Relaxed surfaces of LaRh2Sn (P63/mmc)

Miller indices refer to the conventional cell with roughly a = 4.5 Å, c = 9.5 Å. A slab's termination, or an adsorbate's site, needn't be the most stable one. Unless it was free, the lattice is the bulk crystal's, which may come from another functional.

A (0001) slab (8 La, 16 Rh and 8 Sn atoms), relaxed in r2SCAN:
32
Lattice="4.5108 0 0 0 7.8129 0 0 0 34.8384" pbc="T T F"
La 2.255 6.838 8.219
Rh 0 5.296 9.49
Rh 2.255 1.181 9.717
Sn 2.255 3.904 9.842
Rh 0 2.617 10.405
Sn 0 7.761 10.472
Rh 2.255 6.413 11.05
La 0 5.01 12.546
La 2.255 1.437 12.646
Rh 2.255 6.487 14.237
Rh 0 2.59 14.504
Sn 0 7.764 14.931
Sn 2.255 3.928 15.066
Rh 2.255 1.265 15.671
Rh 0 5.221 15.69
La 2.255 6.511 17.388
La 0 2.605 17.451
Rh 2.255 1.314 19.148
Rh 0 5.172 19.167
Sn 0 0.022 19.772
Sn 2.255 3.858 19.908
Rh 2.255 6.497 20.334
Rh 0 2.58 20.602
La 0 5.344 22.192
La 2.255 1.104 22.292
Rh 0 2.506 23.788
Sn 2.255 3.854 24.367
Rh 2.255 6.524 24.434
Sn 0 7.811 24.997
Rh 0 5.088 25.122
Rh 2.255 1.389 25.349
La 0 2.932 26.619

A (10-12) slab (8 La, 16 Rh and 8 Sn atoms), relaxed in r2SCAN:
32
Lattice="4.5108 0 0 0 12.3768 0 0 0 27.607" pbc="T T F"
Rh 0 1.916 8.218
La 0 11.016 8.861
Sn 0 7.567 9.202
Rh 2.255 8.996 9.216
Sn 2.255 1.298 9.393
La 0 4.133 9.464
Rh 2.255 6.23 9.841
Rh 2.255 11.394 10.735
Rh 0 1.051 10.863
Rh 0 6.079 11.556
La 2.255 8.357 11.855
Sn 2.255 4.756 12.134
Sn 0 11.178 12.238
Rh 0 3.502 12.857
La 2.255 1.413 12.952
Rh 2.255 10.774 13.627
Rh 0 9.094 13.98
La 0 6.079 14.655
Rh 2.255 3.99 14.75
Sn 2.255 8.691 15.369
Sn 0 2.736 15.473
La 0 11.512 15.752
Rh 2.255 1.413 16.051
Rh 2.255 6.441 16.744
Rh 0 8.474 16.872
Rh 0 1.262 17.766
La 2.255 3.359 18.143
Sn 0 6.194 18.214
Rh 0 10.872 18.391
Sn 2.255 12.302 18.405
La 2.255 8.852 18.746
Rh 2.255 5.576 19.389

A (10-13) slab (20 La, 40 Rh and 20 Sn atoms), relaxed in r2SCAN:
80
Lattice="9.0216 0 0 2.2554 15.1489 0 0 0 28.0168" pbc="T T F"
Sn 9.031 3.126 7.918
La 2.249 5.5 8.983
La 6.762 5.464 8.988
Sn 2.254 9.04 9.034
Sn 6.771 9.008 9.004
Rh 9.021 0.81 9.052
Rh 4.514 1.153 9.196
Rh 4.525 10.458 9.241
Rh 9.01 10.472 9.239
La 6.767 12.447 9.283
La 2.256 12.51 9.26
Rh 2.179 2.712 9.391
Rh 6.848 2.714 9.382
Rh 4.507 7.641 9.441
Rh 9.029 7.645 9.448
Sn 4.516 15.138 10.075
Sn 9.018 15.133 10.079
Rh 4.506 12.628 11.192
Rh 9.027 12.629 11.199
Rh 2.258 7.439 11.276
Rh 6.765 7.426 11.257
La 4.513 2.482 11.407
La 9.024 2.458 11.357
Rh 6.764 14.45 11.39
Sn 4.508 6.029 11.53
Sn 9.024 6.036 11.538
Rh 2.259 14.456 11.476
Rh 2.251 4.565 11.745
Rh 6.77 4.569 11.753
La 4.525 9.513 11.805
La 9.009 9.513 11.799
Sn 2.256 12.079 12.68
Sn 6.766 12.127 12.696
Rh 4.51 4.444 13.622
Rh 9.022 4.455 13.639
La 4.506 14.63 13.722
La 9.028 14.622 13.72
Sn 2.255 3.06 14.008
Sn 6.766 3.06 14.008
Rh 2.256 9.677 13.968
Rh 6.766 9.701 13.972
Rh 4.51 11.593 14.049
Rh 9.022 11.569 14.045
La 2.26 6.639 14.295
La 6.76 6.648 14.297
Rh 4.51 1.666 14.378
Rh 9.023 1.677 14.395
Sn 9.021 9.143 15.321
Sn 4.511 9.191 15.337
La 2.241 11.757 16.212
La 6.779 11.757 16.217
Rh 2.26 1.556 16.272
Rh 6.762 1.552 16.264
Sn 4.509 0.085 16.479
Sn 9.024 0.092 16.487
Rh 4.507 6.814 16.541
La 9.019 3.639 16.61
Rh 9.024 6.819 16.627
La 4.509 3.663 16.66
Rh 4.509 13.831 16.741
Rh 2.26 8.642 16.825
Rh 6.761 8.641 16.818
Rh 9.023 13.844 16.76
Sn 2.25 6.131 17.942
Sn 6.769 6.137 17.937
Rh 2.332 3.409 18.625
Rh 6.684 3.407 18.635
Rh 2.26 13.629 18.576
Rh 6.759 13.625 18.569
La 9.02 8.823 18.734
Rh 9.018 4.968 18.821
La 4.511 8.76 18.757
Rh 2.241 10.812 18.775
Rh 6.778 10.798 18.778
La 2.262 0.621 19.033
La 6.771 0.657 19.029
Rh 4.512 5.311 18.965
Sn 4.513 12.229 18.983
Sn 9.017 12.262 19.013
Sn 4.501 2.995 20.099

A (11-20) slab (10 La, 20 Rh and 10 Sn atoms), relaxed in r2SCAN:
40
Lattice="7.8129 0 0 0 9.5992 0 0 0 24.6616" pbc="T T F"
Sn 0 0 7.863
La 2.753 2.4 7.869
Sn 0 4.8 7.863
La 5.06 7.199 7.869
Rh 5.261 0.969 8.017
Rh 5.261 3.831 8.017
Rh 2.552 5.769 8.017
Rh 2.552 8.63 8.017
Sn 3.906 0 10.049
Rh 1.318 0.853 10.023
Rh 1.318 3.946 10.023
Sn 3.906 4.8 10.049
Rh 6.495 5.653 10.023
Rh 6.495 8.746 10.023
La 6.489 2.4 10.119
La 1.324 7.199 10.119
Sn 0 0 12.331
Rh 5.231 0.484 12.331
La 2.636 2.4 12.331
Rh 5.231 4.316 12.331
Sn 0 4.8 12.331
Rh 2.582 5.283 12.331
La 5.177 7.199 12.331
Rh 2.582 9.115 12.331
La 6.489 2.4 14.542
La 1.324 7.199 14.542
Sn 3.906 0 14.613
Rh 1.318 0.853 14.638
Rh 1.318 3.946 14.638
Sn 3.906 4.8 14.613
Rh 6.495 5.653 14.638
Rh 6.495 8.746 14.638
Rh 5.261 0.969 16.645
Rh 5.261 3.831 16.645
Rh 2.552 5.769 16.645
Rh 2.552 8.63 16.645
Sn 0 0 16.798
La 2.753 2.4 16.792
Sn 0 4.8 16.798
La 5.06 7.199 16.792

A (10-14) slab (12 La, 24 Rh and 12 Sn atoms), relaxed in r2SCAN:
48
Lattice="4.5108 0 0 0 18.3388 0 0 0 27.4324" pbc="T T F"
La 2.255 4.625 8.22
Rh 2.255 2.141 8.337
Sn 2.255 8.172 8.559
Sn 2.255 17.717 8.59
Rh 0 6.744 8.831
Rh 0 9.59 8.939
La 2.255 11.584 9.231
Rh 2.255 15.231 9.449
Rh 0 16.927 9.859
La 0 1.519 10.017
Sn 0 14.161 10.34
Rh 2.255 6.396 10.649
Sn 0 4.991 10.808
Rh 2.255 3.521 10.878
Rh 0 11.526 11.148
La 0 8.374 11.388
Rh 2.255 13.327 11.593
La 2.255 16.516 11.965
Sn 2.255 10.831 12.58
Rh 0 0.198 12.694
Rh 0 3.099 12.661
Sn 2.255 1.65 12.78
La 2.255 5.188 13.587
Rh 2.255 8.269 13.564
La 0 13.214 13.845
Rh 0 10.133 13.868
Sn 0 16.752 14.653
Rh 2.255 18.204 14.739
Rh 2.255 15.304 14.771
Sn 0 7.571 14.852
La 0 1.887 15.467
Rh 0 5.075 15.84
La 2.255 10.029 16.045
Rh 2.255 6.876 16.284
Sn 2.255 13.412 16.625
Rh 0 14.882 16.554
Rh 0 12.007 16.783
Sn 2.255 4.241 17.092
La 2.255 16.883 17.416
Rh 2.255 1.476 17.573
Rh 0 3.172 17.983
La 0 6.818 18.201
Rh 2.255 8.812 18.493
Rh 2.255 11.658 18.601
Sn 0 0.685 18.843
Sn 0 10.231 18.873
Rh 0 16.262 19.096
La 0 13.778 19.213

A (20-25) slab (16 La, 32 Rh and 16 Sn atoms), relaxed in r2SCAN with the first 25 atoms held:
64
Lattice="4.5108 0 0 2.2554 27.3878 0 0 0 26.6499" pbc="T T F"
Sn 4.511 19.03 11.271
La 4.511 15.49 11.385
Rh 2.255 17.625 11.699
Rh 2.255 10.546 11.928
Rh 4.511 12.427 11.984
Sn 2.255 25.18 11.956
Rh 4.511 5.348 12.212
La 2.255 7.482 12.526
Sn 2.255 3.943 12.64
La 2.255 0.403 12.754
Rh 4.511 2.538 13.069
Sn 4.511 10.093 13.325
Rh 2.255 22.847 13.297
Rh 4.511 24.728 13.353
Rh 4.511 17.649 13.581
La 2.255 19.783 13.895
Sn 2.255 16.244 14.01
La 2.255 12.704 14.124
Rh 4.511 14.839 14.438
Rh 4.511 7.76 14.666
Rh 2.255 9.641 14.722
Sn 4.511 22.394 14.694
Rh 2.255 2.562 14.951
La 4.511 4.696 15.265
Sn 4.511 1.157 15.379
Sn 4.511 15.768 7.972
Rh 4.511 1.477 8.288
Sn 2.255 21.878 8.498
La 2.255 25.331 8.534
Rh 4.511 23.324 8.616
La 2.255 18.391 8.715
Rh 4.511 20.502 9.027
Sn 2.255 0.574 9.25
Rh 4.511 13.533 9.325
Rh 2.255 15.36 9.306
La 4.511 10.298 9.836
La 4.511 3.407 9.932
Sn 4.511 6.859 9.866
Rh 2.255 8.339 9.966
Rh 2.255 5.505 10.405
Rh 4.511 25.571 10.434
Sn 2.255 12.884 10.518
Rh 4.511 0.125 10.687
Rh 2.255 20.385 10.828
La 4.511 22.507 11.217
La 2.255 25.104 15.462
Rh 4.511 27.22 15.854
Rh 4.511 20.106 16.003
Sn 2.255 7.294 16.166
Rh 2.255 14.682 16.235
Rh 2.255 22.05 16.232
Rh 2.255 11.859 16.673
La 4.511 16.799 16.707
La 4.511 9.865 16.771
Sn 4.511 13.324 16.781
Rh 2.255 4.592 17.231
Rh 4.511 6.452 17.234
Sn 2.255 19.663 17.427
Rh 2.255 27.199 17.653
La 2.255 2.234 17.785
La 4.511 22.368 18.102
Rh 2.255 24.361 18.06
Sn 4.511 25.856 18.196
Rh 4.511 18.7 18.349

A (10-12) slab (8 La, 16 Rh and 8 Sn atoms), relaxed in r2SCAN with the first 12 atoms held:
32
Lattice="4.5108 0 0 0 12.3768 0 0 0 26.9012" pbc="T T F"
Rh 0 6.328 11.86
La 2.255 8.484 11.936
Sn 2.255 4.979 12.441
Sn 0 11.167 12.441
La 2.255 1.474 12.946
Rh 0 3.63 13.022
Rh 2.255 10.872 13.88
Rh 0 8.996 14.032
Rh 2.255 3.862 14.889
La 0 6.018 14.965
Sn 0 2.513 15.47
Sn 2.255 8.701 15.47
Rh 0 1.85 8.201
Rh 2.255 3.671 8.453
La 0 10.93 8.942
Sn 0 7.439 9.338
Rh 2.255 8.907 9.296
Sn 2.255 1.203 9.354
La 0 3.953 9.932
Rh 2.255 6.127 9.944
Rh 0 0.855 10.819
Rh 2.255 11.346 10.858
La 0 11.437 15.913
Rh 2.255 1.216 16.06
Rh 0 8.432 17.009
Rh 2.255 6.51 17.08
Rh 0 1.31 17.87
La 2.255 3.433 17.948
Sn 0 6.142 18.424
Sn 2.255 0.011 18.539
Rh 0 10.921 18.595
La 2.255 8.977 18.833

A (10-13) slab (10 La, 20 Rh and 10 Sn atoms), relaxed in r2SCAN with the first 16 atoms held:
40
Lattice="4.5108 0 0 2.2554 15.1489 0 0 0 27.0786" pbc="T T F"
Sn 2.255 0.019 11.832
Rh 2.255 7.521 12.771
La 4.511 2.547 12.864
Rh 4.511 12.723 12.957
Sn 4.511 6.083 13.07
Rh 2.255 14.591 13.183
La 4.511 9.618 13.276
Rh 2.255 4.645 13.37
Sn 2.255 12.146 14.308
Rh 4.511 4.498 15.246
La 4.511 14.674 15.339
Rh 2.255 9.701 15.432
Sn 2.255 3.06 15.546
Rh 4.511 11.569 15.659
Rh 4.511 1.623 15.845
La 2.255 6.596 15.752
Sn 4.511 11.96 8.033
La 4.511 8.204 8.076
Rh 2.255 4.097 8.253
Rh 2.255 13.438 8.288
La 2.255 0.285 8.399
Rh 4.511 5.824 8.485
Rh 2.255 10.591 8.474
Sn 4.511 3.004 9.125
Rh 4.511 0.512 10.283
Rh 4.511 10.42 10.267
Rh 2.255 2.332 10.488
La 2.255 5.467 10.493
Sn 2.255 9.041 10.591
La 2.255 12.541 10.823
Rh 4.511 7.598 10.869
Sn 4.511 9.107 16.85
Rh 2.255 1.371 17.64
La 2.255 11.664 17.727
Rh 4.511 6.513 17.823
Rh 4.511 13.651 17.823
Rh 2.255 8.339 17.976
La 4.511 3.455 18.146
Sn 2.255 15.11 18.061
Sn 2.255 5.992 19.119

A (31-40) slab (20 La, 40 Rh and 20 Sn atoms), relaxed in r2SCAN:
80
Lattice="9.5992 0 0 0 16.2639 0 0 0 26.1134" pbc="T T F"
Rh 5.746 13.588 8.105
Rh 8.653 13.588 8.105
La 2.4 13.697 8.104
Sn 5.194 4.302 8.263
Sn 9.205 4.302 8.263
La 7.199 11.403 8.641
Rh 1.004 11.395 8.813
Rh 3.795 11.395 8.813
La 2.4 1.849 8.972
Rh 5.878 1.962 9.092
Rh 8.521 1.962 9.092
La 7.199 15.623 9.14
Sn 0.185 8.927 9.354
Sn 4.615 8.927 9.354
Rh 0.882 15.524 9.594
Rh 3.917 15.524 9.594
La 2.4 6.199 9.66
Rh 5.091 6.359 9.915
Rh 9.307 6.359 9.915
Sn 4.847 13.116 10.484
Sn 9.552 13.116 10.484
Rh 0.851 3.681 10.572
Rh 3.949 3.681 10.572
La 7.199 3.733 10.981
Rh 5.665 10.614 11.132
Rh 8.734 10.614 11.132
Sn 0.011 1.166 11.318
Sn 4.789 1.166 11.318
La 2.4 10.691 11.326
La 7.199 8.004 11.517
Rh 0.835 8.251 11.866
Rh 3.965 8.251 11.866
La 2.4 15.021 12.219
Rh 5.433 15.003 12.21
Rh 8.966 15.003 12.21
Sn 0.294 5.705 12.443
Sn 4.506 5.705 12.443
Rh 0.487 12.449 13.033
Rh 4.313 12.449 13.033
La 7.199 12.687 12.98
La 2.4 2.951 13.133
Rh 5.286 3.19 13.08
Rh 9.112 3.19 13.08
Sn 5.093 9.933 13.671
Sn 9.306 9.933 13.671
Rh 0.633 0.636 13.903
Rh 4.167 0.636 13.903
La 7.199 0.617 13.895
Rh 5.635 7.387 14.247
Rh 8.764 7.387 14.247
La 2.4 7.634 14.596
La 7.199 4.948 14.788
Sn 4.811 14.472 14.795
Sn 9.588 14.472 14.795
Rh 0.865 5.025 14.981
Rh 3.934 5.025 14.981
La 2.4 11.906 15.133
Rh 5.651 11.958 15.542
Rh 8.748 11.958 15.542
Sn 0.047 2.522 15.629
Sn 4.752 2.522 15.629
Rh 0.292 9.279 16.198
Rh 4.508 9.279 16.198
Rh 5.682 0.114 16.519
Rh 8.717 0.114 16.519
La 7.199 9.439 16.453
Sn 4.984 6.712 16.759
Sn 9.414 6.712 16.759
La 2.4 0.016 16.974
Rh 1.078 13.676 17.021
Rh 3.722 13.676 17.021
La 7.199 13.789 17.142
Rh 5.804 4.244 17.3
Rh 8.595 4.244 17.3
La 2.4 4.236 17.473
Sn 0.394 11.336 17.851
Sn 4.405 11.336 17.851
La 7.199 1.941 18.01
Rh 0.947 2.05 18.009
Rh 3.853 2.05 18.009

A (21-30) slab (14 La, 28 Rh and 14 Sn atoms), relaxed in r2SCAN:
56
Lattice="9.5992 0 0 0 11.9345 0 0 0 25.9755" pbc="T T F"
Sn 5.043 11.745 7.86
La 2.331 9.162 8.542
Rh 5.782 9.365 8.518
Rh 8.508 9.14 8.577
La 7.282 6.859 8.889
Rh 3.768 6.819 9.049
Rh 0.978 6.855 9.031
Sn 4.613 4.322 9.318
Sn 0.171 4.333 9.386
La 2.332 1.581 9.523
Rh 5.041 1.716 9.672
Rh 9.359 1.721 9.844
Rh 3.936 10.98 10.181
Rh 0.805 10.945 10.274
La 7.26 11.076 10.347
Sn 4.837 8.467 10.774
Sn 9.526 8.429 10.865
Rh 5.646 5.937 11.201
Rh 8.755 5.891 11.318
La 7.207 3.295 11.509
La 2.396 5.932 11.477
Rh 3.999 3.477 11.783
Rh 0.815 3.471 11.861
Sn 4.592 0.917 12.177
Sn 0.232 0.879 12.299
Rh 5.353 10.311 12.632
La 2.368 10.157 12.652
Rh 9.03 10.263 12.727
Rh 4.23 7.639 13.249
Rh 0.553 7.591 13.344
La 7.168 7.744 13.324
Sn 5.032 5.088 13.676
Sn 9.392 5.051 13.798
Rh 5.615 2.496 14.114
Rh 8.799 2.49 14.192
La 7.196 0.035 14.499
La 2.408 2.672 14.467
Rh 3.956 0.076 14.658
Rh 0.846 0.031 14.774
Sn 4.726 9.472 15.111
Sn 0.038 9.435 15.201
La 2.461 6.826 15.629
Rh 5.605 6.957 15.701
Rh 8.735 6.921 15.794
Rh 4.559 4.246 16.132
Rh 0.242 4.251 16.303
La 7.131 4.387 16.453
Sn 4.971 1.634 16.589
Sn 9.412 1.645 16.657
Rh 5.778 11.046 16.945
Rh 8.567 11.082 16.927
La 2.482 11.042 17.087
La 7.131 8.739 17.433
Rh 3.708 8.762 17.399
Rh 0.982 8.536 17.458
Sn 0.243 6.157 18.115

A (21-31) slab (16 La, 32 Rh and 16 Sn atoms), relaxed in r2SCAN with the first 24 atoms held:
64
Lattice="10.6062 0 0 -4.7961 10.9284 0 0 0 27.1931" pbc="T T F"
Sn 9.647 0.51 11.468
Rh 1.81 4.518 11.608
Rh 5.195 8.797 11.852
La 4.597 5.741 12.076
Sn 3.385 2.416 12.198
La -2.624 10.02 12.32
Rh 7.384 6.964 12.545
Rh 4.959 0.314 12.788
Sn 7.729 4.323 12.928
Rh -0.108 8.331 13.068
Rh 8.073 1.681 13.311
La 2.679 9.554 13.536
Sn 1.466 6.229 13.657
La 0.254 2.904 13.779
Rh 5.466 10.777 14.004
Rh 3.04 4.127 14.247
Sn 5.81 8.136 14.387
Rh 2.77 1.216 14.527
Rh 6.154 5.494 14.77
La 5.557 2.439 14.995
Sn -0.452 10.042 15.117
La -1.665 6.717 15.238
Rh 8.344 3.662 15.463
Rh 1.122 7.94 15.706
Sn 4.622 1.731 7.956
La -1.444 9.111 8.13
Rh -1.822 6.594 8.497
Sn 8.654 3.817 8.596
Rh 1.448 10.721 8.636
Rh 0.777 7.8 8.853
Rh 8.695 1.158 9.089
La 3.65 9.213 9.174
Sn 2.399 5.709 9.28
La 1.193 2.269 9.357
Rh 3.694 3.42 9.738
Rh -3.945 10.262 9.802
Sn 6.772 7.598 9.977
Rh 3.535 0.523 10.07
Rh 7.226 5.033 10.426
La 6.535 1.964 10.716
Sn 0.569 9.553 10.799
La -0.647 6.185 10.959
Rh -1.182 3.169 11.106
Rh 2.244 7.478 11.334
Sn 8.684 1.013 15.836
Rh 0.712 4.998 15.981
Rh 4.148 9.294 16.19
La 3.611 6.245 16.298
Sn 2.288 2.867 16.509
La -3.575 10.44 16.814
Rh 6.292 7.454 16.897
Rh 4.093 0.976 17.181
Sn 6.772 4.888 17.343
Rh 6.894 2.22 17.531
Rh -0.53 9.073 17.582
Sn 0.663 6.722 18.053
La 1.688 10.284 18.056
La -0.709 3.294 18.166
Rh 9.415 0.307 18.253
Rh 2.23 4.583 18.495
Rh 1.235 1.788 18.66
Sn 4.783 8.605 18.73
Rh 4.73 5.857 18.766
La 4.426 3.205 19.053

A (20-25) slab (16 La, 32 Rh and 16 Sn atoms), relaxed in r2SCAN with the first 24 atoms held:
64
Lattice="4.5108 0 0 2.2554 27.3878 0 0 0 26.3653" pbc="T T F"
La 4.511 22.569 11.157
Sn 4.511 19.03 11.271
La 4.511 15.49 11.385
Rh 2.255 17.625 11.699
Rh 2.255 10.546 11.928
Rh 4.511 12.427 11.984
Sn 2.255 25.18 11.956
Rh 4.511 5.348 12.212
La 2.255 7.482 12.526
Sn 2.255 3.943 12.64
La 2.255 0.403 12.754
Rh 4.511 2.538 13.069
Sn 4.511 10.093 13.325
Rh 2.255 22.847 13.297
Rh 4.511 24.728 13.353
Rh 4.511 17.649 13.581
La 2.255 19.783 13.895
Sn 2.255 16.244 14.01
La 2.255 12.704 14.124
Rh 4.511 14.839 14.438
Rh 4.511 7.76 14.666
Rh 2.255 9.641 14.722
Sn 4.511 22.394 14.694
Rh 2.255 2.562 14.951
Sn 4.511 15.761 7.978
Rh 4.511 1.303 8.077
Rh 2.255 3.1 8.525
Sn 2.255 21.872 8.473
La 2.255 25.373 8.454
Rh 4.511 23.314 8.579
La 2.255 18.391 8.721
Rh 4.511 20.491 9.024
Sn 2.255 0.55 9.158
Rh 4.511 13.528 9.328
Rh 2.255 15.362 9.315
Sn 4.511 6.76 9.835
La 4.511 10.236 9.86
La 4.511 3.232 10.012
Rh 2.255 8.273 9.971
Rh 2.255 5.403 10.283
Rh 4.511 25.554 10.409
Sn 2.255 12.872 10.508
Rh 4.511 0.037 10.58
Rh 2.255 20.395 10.823
La 4.511 4.711 15.166
Sn 4.511 1.167 15.381
La 2.255 25.102 15.455
Rh 4.511 27.207 15.824
Rh 4.511 20.081 16.098
Sn 2.255 7.305 16.179
Rh 2.255 21.999 16.208
Rh 2.255 14.773 16.258
La 4.511 16.898 16.525
La 4.511 9.921 16.742
Rh 2.255 11.925 16.68
Sn 4.511 13.403 16.798
Rh 2.255 4.588 17.178
Rh 4.511 6.402 17.198
Sn 2.255 19.574 17.37
Rh 2.255 27.201 17.641
La 2.255 2.258 17.777
La 4.511 22.422 18.058
Rh 2.255 24.364 18.066
Sn 4.511 25.878 18.185
